Relaxed surfaces of Ca2Rh3Ga5 (Ibam)

Miller indices refer to the conventional cell with roughly a = 9.8 Å, b = 12.9 Å, c = 5.8 Å. A slab's termination, or an adsorbate's site, needn't be the most stable one. Unless it was free, the lattice is the bulk crystal's, which may come from another functional.

A (101) slab (8 Ca, 20 Ga and 12 Rh atoms), relaxed in r2SCAN:
40
Lattice="8.539 0 0 -1.0221 8.4776 0 0 0 24.1453" pbc="T T F"
Rh 3.764 7.015 7.84
Ga 1.159 2.906 8.124
Ca 7.33 5.369 8.21
Ga 1.356 7.261 8.22
Rh 0.646 0.567 8.452
Ca 3.93 1.436 8.462
Ga 7.17 2.125 8.48
Ga 4.221 4.792 8.5
Ga 5.801 8.033 8.632
Rh 1.815 4.963 9.133
Rh 5.643 3.424 9.948
Ga 1.844 0.408 10.553
Ca 3.619 6.934 10.712
Ga 3.242 3.65 10.768
Ga 0.397 6.196 10.762
Rh 7.024 7.945 10.85
Ga 6.123 1.139 10.871
Ca 0.136 2.934 11.05
Ga 6.344 5.528 11.121
Rh 3.756 1.388 11.718
Rh 1.813 4.892 12.427
Ga 7.763 0.752 13.024
Ca 5.433 3.346 13.095
Ga -0.555 5.141 13.274
Rh 6.061 6.812 13.296
Ga 5.171 0.084 13.384
Ga 2.326 2.63 13.377
Ca 0.928 7.824 13.433
Ga 3.725 5.872 13.592
Rh -0.075 2.856 14.197
Rh 3.753 1.317 15.013
Ga 7.284 6.725 15.513
Ga 1.347 1.488 15.645
Ga 6.937 4.155 15.665
Ca 1.638 4.844 15.683
Rh 4.922 5.713 15.694
Ca 6.778 0.911 15.935
Ga 3.19 7.497 15.926
Ga 4.409 3.374 16.021
Rh 0.782 7.743 16.306

A (101) slab with H added as an adsorbate (8 Ca, 20 Ga, 1 H and 12 Rh atoms), relaxed in r2SCAN with the first 20 atoms held:
41
Lattice="8.539 0 0 -1.0221 8.4776 0 0 0 24.1453" pbc="T T F"
Rh 3.764 7.015 6.59
Ga 1.159 2.906 6.874
Ca 7.33 5.369 6.96
Ga 1.356 7.261 6.97
Rh 0.646 0.567 7.202
Ca 3.93 1.436 7.212
Ga 7.17 2.125 7.23
Ga 4.221 4.792 7.25
Ga 5.801 8.033 7.382
Rh 1.815 4.963 7.883
Rh 5.643 3.424 8.698
Ga 1.844 0.408 9.303
Ga 3.242 3.65 9.518
Ga 0.397 6.196 9.512
Ca 3.619 6.934 9.462
Ga 6.123 1.139 9.621
Rh 7.024 7.945 9.6
Ca 0.136 2.934 9.8
Ga 6.344 5.528 9.871
Rh 3.756 1.388 10.468
Rh 1.809 4.9 11.173
Ga 7.734 0.777 11.759
Ca 5.436 3.343 11.847
Ga -0.551 5.141 12.017
Ga 5.163 0.082 12.129
Ga 2.334 2.634 12.108
Rh 6.06 6.826 12.059
Ca 0.883 7.862 12.179
Ga 3.708 5.882 12.352
Rh -0.064 2.853 12.944
Rh 3.745 1.275 13.773
Ga 7.291 6.603 14.261
Ga 1.381 1.592 14.42
Ga 6.936 4.1 14.443
Ca 1.627 4.842 14.432
Rh 4.899 5.691 14.446
Ca 6.831 0.824 14.687
Ga 4.404 3.348 14.749
Ga 3.171 7.471 14.697
Rh 0.666 7.835 15.064
H -0.831 7.963 15.764

A (101) slab with H added as an adsorbate (8 Ca, 20 Ga, 1 H and 12 Rh atoms), relaxed in r2SCAN with the first 20 atoms held:
41
Lattice="8.539 0 0 -1.0221 8.4776 0 0 0 24.1453" pbc="T T F"
Rh 3.764 7.015 6.59
Ga 1.159 2.906 6.874
Ca 7.33 5.369 6.96
Ga 1.356 7.261 6.97
Rh 0.646 0.567 7.202
Ca 3.93 1.436 7.212
Ga 7.17 2.125 7.23
Ga 4.221 4.792 7.25
Ga 5.801 8.033 7.382
Rh 1.815 4.963 7.883
Rh 5.643 3.424 8.698
Ga 1.844 0.408 9.303
Ga 3.242 3.65 9.518
Ga 0.397 6.196 9.512
Ca 3.619 6.934 9.462
Ga 6.123 1.139 9.621
Rh 7.024 7.945 9.6
Ca 0.136 2.934 9.8
Ga 6.344 5.528 9.871
Rh 3.756 1.388 10.468
Rh 1.813 4.885 11.18
Ga 7.756 0.768 11.778
Ca 5.433 3.338 11.828
Ga -0.566 5.138 12.023
Rh 6.077 6.826 12.041
Ga 5.162 0.085 12.136
Ga 2.319 2.627 12.137
Ca 0.942 7.792 12.175
Ga 3.739 5.85 12.355
Rh -0.085 2.869 12.946
Rh 3.707 1.275 13.772
Ga 7.279 6.778 14.287
Ga 1.298 1.439 14.36
Ga 6.929 4.115 14.413
Rh 4.981 5.69 14.437
Ca 1.67 4.803 14.502
Ca 6.725 0.916 14.689
Ga 4.425 3.341 14.732
Ga 3.228 7.447 14.675
Rh 0.85 7.661 15.09
H 0.51 6.308 15.934

A (101) slab with H added as an adsorbate (8 Ca, 20 Ga, 1 H and 12 Rh atoms), relaxed in r2SCAN with the first 20 atoms held:
41
Lattice="8.539 0 0 -1.0221 8.4776 0 0 0 24.1453" pbc="T T F"
Rh 3.764 7.015 6.59
Ga 1.159 2.906 6.874
Ca 7.33 5.369 6.96
Ga 1.356 7.261 6.97
Rh 0.646 0.567 7.202
Ca 3.93 1.436 7.212
Ga 7.17 2.125 7.23
Ga 4.221 4.792 7.25
Ga 5.801 8.033 7.382
Rh 1.815 4.963 7.883
Rh 5.643 3.424 8.698
Ga 1.844 0.408 9.303
Ga 3.242 3.65 9.518
Ga 0.397 6.196 9.512
Ca 3.619 6.934 9.462
Ga 6.123 1.139 9.621
Rh 7.024 7.945 9.6
Ca 0.136 2.934 9.8
Ga 6.344 5.528 9.871
Rh 3.756 1.388 10.468
Rh 1.815 4.908 11.175
Ga 7.747 0.762 11.765
Ca 5.454 3.342 11.827
Ga -0.547 5.15 12.019
Ga 5.177 0.085 12.116
Ga 2.33 2.649 12.107
Rh 6.058 6.796 12.067
Ca 0.905 7.841 12.187
Ga 3.739 5.872 12.327
Rh -0.063 2.867 12.945
Rh 3.754 1.342 13.733
Ga 7.256 6.74 14.294
Ga 1.358 1.52 14.404
Ga 6.967 4.194 14.408
Ca 1.686 4.847 14.427
Rh 4.861 5.714 14.516
Ga 3.155 7.55 14.636
Ca 6.786 0.93 14.669
Ga 4.487 3.346 14.726
Rh 0.756 7.766 15.036
H 3.92 5.508 15.819

A (101) slab with S added as an adsorbate (8 Ca, 20 Ga, 12 Rh and 1 S atoms), relaxed in r2SCAN with the first 20 atoms held:
41
Lattice="8.539 0 0 -1.0221 8.4776 0 0 0 24.1453" pbc="T T F"
Rh 3.764 7.015 6.59
Ga 1.159 2.906 6.874
Ca 7.33 5.369 6.96
Ga 1.356 7.261 6.97
Rh 0.646 0.567 7.202
Ca 3.93 1.436 7.212
Ga 7.17 2.125 7.23
Ga 4.221 4.792 7.25
Ga 5.801 8.033 7.382
Rh 1.815 4.963 7.883
Rh 5.643 3.424 8.698
Ga 1.844 0.408 9.303
Ga 3.242 3.65 9.518
Ga 0.397 6.196 9.512
Ca 3.619 6.934 9.462
Ga 6.123 1.139 9.621
Rh 7.024 7.945 9.6
Ca 0.136 2.934 9.8
Ga 6.344 5.528 9.871
Rh 3.756 1.388 10.468
Rh 1.793 4.882 11.177
Ga 7.749 0.756 11.778
Ca 5.469 3.341 11.921
Rh 6.047 6.801 12.011
Ga 5.16 0.114 12.142
Ga 2.323 2.607 12.117
Ga -0.561 5.138 12.051
Ca 0.947 7.798 12.169
Ga 3.716 5.849 12.32
Rh -0.052 2.854 12.937
Rh 3.714 1.313 13.801
Ga 7.127 6.961 14.208
Ga 1.289 1.393 14.382
Rh 4.903 5.708 14.418
Ga 7.069 4.219 14.548
Ca 1.745 4.675 14.509
Ca 6.673 1.054 14.731
Ga 3.176 7.483 14.657
Ga 4.509 3.36 14.811
Rh 0.784 7.641 15.085
S -0.255 5.725 16.036

A (101) slab with S added as an adsorbate (8 Ca, 20 Ga, 12 Rh and 1 S atoms), relaxed in r2SCAN with the first 20 atoms held:
41
Lattice="8.539 0 0 -1.0221 8.4776 0 0 0 24.1453" pbc="T T F"
Rh 3.764 7.015 6.59
Ga 1.159 2.906 6.874
Ca 7.33 5.369 6.96
Ga 1.356 7.261 6.97
Rh 0.646 0.567 7.202
Ca 3.93 1.436 7.212
Ga 7.17 2.125 7.23
Ga 4.221 4.792 7.25
Ga 5.801 8.033 7.382
Rh 1.815 4.963 7.883
Rh 5.643 3.424 8.698
Ga 1.844 0.408 9.303
Ga 3.242 3.65 9.518
Ga 0.397 6.196 9.512
Ca 3.619 6.934 9.462
Ga 6.123 1.139 9.621
Rh 7.024 7.945 9.6
Ca 0.136 2.934 9.8
Ga 6.344 5.528 9.871
Rh 3.756 1.388 10.468
Rh 1.795 4.88 11.169
Ga 7.73 0.724 11.773
Ca 5.442 3.35 11.865
Ga -0.578 5.15 12.034
Rh 6.005 6.815 12.026
Ga 5.144 0.072 12.145
Ga 2.35 2.632 12.143
Ca 0.882 7.842 12.202
Ga 3.683 5.841 12.359
Rh -0.064 2.821 12.758
Rh 3.726 1.28 13.767
Ga 7.276 6.649 14.231
Ga 6.979 4.062 14.442
Rh 4.914 5.658 14.436
Ga 1.347 1.519 14.451
Ca 1.605 4.801 14.577
Ga 3.177 7.444 14.658
Ca 6.826 0.863 14.753
Ga 4.398 3.314 14.772
Rh 0.758 7.712 15.014
S -0.013 2.882 15.892

A (101) slab with S added as an adsorbate (8 Ca, 20 Ga, 12 Rh and 1 S atoms), relaxed in r2SCAN with the first 20 atoms held:
41
Lattice="8.539 0 0 -1.0221 8.4776 0 0 0 24.1453" pbc="T T F"
Rh 3.764 7.015 6.59
Ga 1.159 2.906 6.874
Ca 7.33 5.369 6.96
Ga 1.356 7.261 6.97
Rh 0.646 0.567 7.202
Ca 3.93 1.436 7.212
Ga 7.17 2.125 7.23
Ga 4.221 4.792 7.25
Ga 5.801 8.033 7.382
Rh 1.815 4.963 7.883
Rh 5.643 3.424 8.698
Ga 1.844 0.408 9.303
Ga 3.242 3.65 9.518
Ga 0.397 6.196 9.512
Ca 3.619 6.934 9.462
Ga 6.123 1.139 9.621
Rh 7.024 7.945 9.6
Ca 0.136 2.934 9.8
Ga 6.344 5.528 9.871
Rh 3.756 1.388 10.468
Rh 1.824 4.902 11.177
Ga 7.76 0.754 11.764
Ca 5.399 3.341 11.908
Ga -0.551 5.121 12.018
Ga 5.191 0.065 12.092
Ga 2.318 2.659 12.131
Rh 6.064 6.794 12.051
Ca 0.905 7.817 12.186
Ga 3.733 5.877 12.366
Rh -0.093 2.855 12.943
Rh 3.745 1.319 13.669
Ga 7.262 6.702 14.263
Ga 1.36 1.505 14.385
Ga 6.908 4.129 14.413
Rh 4.918 5.776 14.501
Ca 1.619 4.828 14.57
Ga 3.115 7.538 14.585
Ca 6.779 0.874 14.673
Ga 4.442 3.2 14.962
Rh 0.731 7.757 15.043
S 3.696 4.78 16.345
